Relaxed surfaces of LaTh2NbO8 (I-42m)

Miller indices refer to the conventional cell with roughly a = 5.6 Å, c = 11.4 Å. A slab's termination, or an adsorbate's site, needn't be the most stable one. Unless it was free, the lattice is the bulk crystal's, which may come from another functional.

A (112) slab (4 La, 4 Nb, 32 O and 8 Th atoms), relaxed in r2SCAN with the first 20 atoms held:
48
Lattice="6.9124 0 0 0 7.86 0 0 0 27.6779" pbc="T T F"
O 4.822 0 11.68
La 2.444 0 12.047
Th 5.9 1.965 12.047
Nb 2.444 3.93 12.047
Th 5.9 5.895 12.047
O 3.325 2.375 12.656
O 0.679 3.93 12.717
O 3.325 5.485 12.656
O 0.212 0 13.392
O 5.684 2.276 14.286
O 5.684 5.584 14.286
O 2.941 0 14.401
O 2.588 3.93 14.913
Nb 0.209 0 15.28
Th 3.665 1.965 15.28
La 0.209 3.93 15.28
Th 3.665 5.895 15.28
O 5.356 0 15.95
O 1.09 1.555 15.889
O 1.09 6.305 15.889
O 4.511 7.397 7.228
O 0.594 0.041 7.957
O 3.473 1.929 8.343
O 0.213 3.929 8.253
Nb 4.571 0.107 8.854
Th 1.274 1.932 8.861
La 4.806 3.759 8.889
Th 0.991 6.023 8.897
O 5.778 1.639 9.504
O 5.628 6.262 9.493
O 2.852 7.469 9.571
O 2.471 4.031 10.142
O 1.094 1.713 11.089
O 5.179 3.908 11.136
O 0.972 6.208 11.099
O 4.896 3.929 16.585
O 3.438 1.659 17.497
O 3.438 6.2 17.498
O 0.867 3.93 17.625
O 0.224 0 18.043
La 4.758 0 18.542
Th 1.429 1.878 18.47
Nb 4.888 3.93 18.5
Th 1.429 5.983 18.47
O 5.821 2.398 19.082
O 5.82 5.462 19.082
O 3.171 3.929 19.232
O 2.463 0 19.469

A (103) slab (8 La, 8 Nb, 64 O and 16 Th atoms), relaxed in r2SCAN with the first 34 atoms held:
96
Lattice="5.5579 0 0 0 20.183 0 0 0 28.2905" pbc="T T F"
O 1.17 6.39 12.042
O 3.949 16.481 12.042
O 3.878 7.193 12.314
O 1.099 17.284 12.314
Nb 2.779 8.704 12.579
Nb 0 18.796 12.579
O 1.099 0.124 12.845
O 3.878 10.216 12.845
O 3.949 0.927 13.117
O 1.17 11.019 13.117
Th 0 2.511 13.362
O 4.388 4.457 13.36
Th 2.779 12.602 13.362
O 1.609 14.549 13.36
La 0 6.409 14.145
O 1.68 8.4 14.084
La 2.779 16.5 14.145
O 4.458 18.491 14.084
O 1.68 4.417 14.207
O 4.458 14.509 14.207
Th 2.779 0.215 14.928
O 4.388 8.36 14.93
Th 0 10.306 14.928
O 1.609 18.451 14.93
O 1.17 1.798 15.174
O 3.949 11.89 15.174
O 3.878 2.601 15.446
O 1.099 12.693 15.446
Nb 2.779 4.113 15.711
Nb 0 14.204 15.711
O 3.878 5.624 15.976
O 1.099 15.716 15.976
O 1.17 6.427 16.248
O 3.949 16.519 16.248
O 4.695 3.732 8.038
La 3.044 5.598 8.104
O 4.233 7.496 8.222
O 4.355 17.879 8.514
O 1.635 7.432 8.654
Th 2.789 9.352 8.756
Th 5.479 19.745 8.768
O 3.815 0.742 8.924
O 0.97 10.4 8.887
O 3.441 12.156 9.014
O 0.89 1.729 9.288
Nb 5.547 3.353 9.596
O 1.353 4.734 9.649
O 4.347 15.002 9.773
Nb 3.062 13.607 10.025
O 1.767 15.225 9.968
O 1.635 19.012 10.033
O 4.164 5.41 10.08
Th 3.049 17.197 10.103
Th 0.002 7.234 10.194
O 4.241 9.144 10.423
La 2.74 0.963 10.926
La 0.081 11.002 10.899
O 4.337 2.901 11.029
O 4.519 19.121 11.024
O 1.638 9.004 11.091
O 1.616 12.945 11.181
O 4.235 13.108 11.564
O 1.509 2.916 11.742
Th 0.169 15.004 11.7
Th 2.773 4.81 11.824
Th 5.552 18.099 16.466
O 4.288 19.993 16.549
Th 2.948 7.905 16.59
O 1.456 9.801 16.727
O 4.395 9.963 17.109
O 4.417 13.904 17.199
O 1.74 3.787 17.266
O 1.558 20.007 17.261
La 5.519 1.763 17.364
La 2.86 11.907 17.392
O 1.462 13.764 17.867
Th 2.781 15.675 18.097
Th 0.27 5.712 18.188
O 1.385 17.498 18.211
O 4.413 3.897 18.257
O 4.546 7.684 18.322
Nb 0.283 9.302 18.266
O 1.568 7.906 18.517
O 4.132 18.174 18.642
Nb 2.768 19.555 18.694
O 3.669 0.996 19.002
O 0.662 10.752 19.277
O 1.036 1.984 19.366
O 3.749 12.508 19.403
Th 2.701 3.164 19.523
Th 0.01 13.556 19.534
O 4.414 15.476 19.636
O 1.576 5.029 19.776
O 1.454 15.413 20.068
La 0.265 17.311 20.186
O 1.916 19.176 20.252

A (001) slab (2 La, 2 Nb, 16 O and 4 Th atoms), relaxed in r2SCAN with the first 8 atoms held:
24
Lattice="5.5579 0 0 0 5.5579 0 0 0 26.3361" pbc="T T F"
Th 2.779 0 11.734
Th 0 2.779 11.734
O 4.388 1.17 12.83
O 1.17 4.388 12.83
O 1.68 1.68 13.506
O 3.878 3.878 13.506
La 0 0 14.577
Nb 2.779 2.779 14.577
O 1.05 1.05 7.99
O 4.508 4.508 7.99
La 2.779 2.779 8.913
Nb 0 0 9.026
O 4.331 1.227 9.942
O 1.227 4.331 9.942
O 1.581 1.581 10.64
O 3.977 3.977 10.64
O 3.883 1.675 15.621
O 1.675 3.883 15.621
O 1.173 1.173 16.386
O 4.385 4.385 16.386
Th 2.779 0 17.433
Th 0 2.779 17.433
O 4.108 1.45 18.432
O 1.45 4.108 18.432

A (111) slab (6 La, 6 Nb, 48 O and 12 Th atoms), relaxed in r2SCAN with the first 27 atoms held:
72
Lattice="7.86 0 0 -3.93 12.0328 0 0 0 26.8561" pbc="T T F"
O 3.93 2.395 11.534
O -2.375 7.67 11.607
O 2.375 7.67 11.607
O 0 2.192 12.122
Th 1.965 3.329 12.186
Th 5.895 3.329 12.186
O 3.93 5.138 12.377
O -2.276 10.381 12.544
O 2.276 10.381 12.544
La 0 0 13.115
Nb 3.93 0 13.115
O 0 4.87 13.152
O 0 7.77 13.392
O 2.375 1.012 13.464
O 5.485 1.012 13.464
O 3.93 7.567 13.979
Th -1.965 8.704 14.043
Th 1.965 8.704 14.043
O 0 10.513 14.234
O 2.276 3.723 14.401
O 5.584 3.723 14.401
Nb 0 5.375 14.972
La 3.93 5.375 14.972
O 3.93 10.245 15.01
O 0 1.112 15.249
O -1.555 6.387 15.322
O 1.555 6.387 15.322
O -0.172 2.089 7.765
O 0.311 5.146 8.075
O 4.217 3.294 8.166
Th 6.442 3.854 8.514
O 2.317 11.626 8.563
Th 2.348 4.584 8.698
O -2.317 11.962 8.914
Nb -0.232 0.714 9.07
La 3.763 1.321 9.461
O 4.017 6.046 9.476
O 3.919 9.012 9.749
O 1.916 2.701 9.755
O 6.263 2.025 9.912
O -0.039 8.908 10.104
Th -2.103 10.035 10.347
Th 2.04 9.972 10.368
O -1.409 4.821 10.545
O 1.774 5.203 10.749
O 3.786 11.598 10.736
La -0.02 6.702 11.213
Nb 3.907 6.652 11.224
O -0.01 11.56 11.247
O 4.005 0.918 16.007
Th 1.951 2.048 15.993
Th 5.926 2.094 16.028
O -0.06 3.898 16.126
O -1.527 9.054 16.226
O 1.716 9.121 16.248
O 3.797 3.672 16.705
Nb 3.945 10.71 16.829
La 0.036 10.763 16.878
O -2.333 11.618 17.117
O 2.433 11.737 17.208
O 4.026 6.301 17.288
O 0.235 6.229 17.702
Th -1.701 7.515 17.802
Th 1.978 7.598 17.752
O 3.97 9.113 17.931
O 1.181 2.394 17.994
O 5.785 3.156 18.225
Nb 4.326 4.577 18.326
O 0.147 8.77 18.461
La 0.088 4.07 18.693
O 5.759 5.664 19.116
O 2.807 4.698 19.305

A (110) slab (6 La, 6 Nb, 48 O and 12 Th atoms), relaxed in r2SCAN:
72
Lattice="7.86 0 0 0 11.3729 0 0 0 27.43" pbc="T T F"
La 0 0.184 7.928
O 2.418 10.101 7.92
O 5.442 10.101 7.92
O 1.823 1.493 8.039
O 6.037 1.493 8.039
Nb 3.93 11.039 8.471
O 0 7.228 9.465
O 0 9.847 9.529
O 3.93 1.113 9.716
O 3.93 4.023 9.682
Th 2.019 2.796 9.815
Th 5.841 2.796 9.815
Th 1.826 8.527 9.81
Th 6.034 8.527 9.81
O 0 3.918 9.914
O 3.93 9.861 10.013
O 3.93 6.967 10.118
O 0 1.116 10.264
Nb 3.93 5.642 11.494
La 0 5.671 11.582
O 2.33 4.64 11.738
O 5.53 4.64 11.738
O 1.612 7.481 11.713
O 6.248 7.481 11.713
O 1.559 10.279 11.73
O 6.301 10.279 11.73
Nb 0 0.004 11.782
O 2.237 1.731 11.831
O 5.623 1.731 11.831
La 3.93 0.058 11.975
O 3.93 6.639 13.125
O 0 1.043 13.347
O 3.93 9.5 13.326
O 0 3.969 13.386
Th 1.931 2.853 13.741
Th 5.929 2.853 13.741
Th 1.931 8.54 13.689
Th 5.929 8.54 13.689
O 0 9.656 14.044
O 3.93 3.813 14.104
O 0 6.73 14.083
O 3.93 0.952 14.305
La 3.93 5.745 15.456
Nb 0 5.69 15.648
O 2.237 7.418 15.599
O 5.623 7.418 15.599
O 1.612 1.794 15.718
O 6.248 1.794 15.718
O 1.559 4.592 15.7
O 6.301 4.592 15.7
O 2.33 10.327 15.692
O 5.53 10.327 15.692
La 0 11.357 15.848
Nb 3.93 11.329 15.936
O 0 6.803 17.166
O 3.93 1.28 17.312
O 3.93 4.175 17.417
O 0 9.604 17.516
Th 1.826 2.841 17.62
Th 6.034 2.841 17.62
Th 2.019 8.483 17.615
Th 5.841 8.483 17.615
O 3.93 6.799 17.714
O 3.93 9.709 17.748
O 0 4.16 17.901
O 0 1.542 17.965
Nb 3.93 5.353 18.959
O 1.823 7.18 19.391
O 6.037 7.18 19.391
O 2.418 4.414 19.51
O 5.442 4.414 19.51
La 0 5.87 19.502
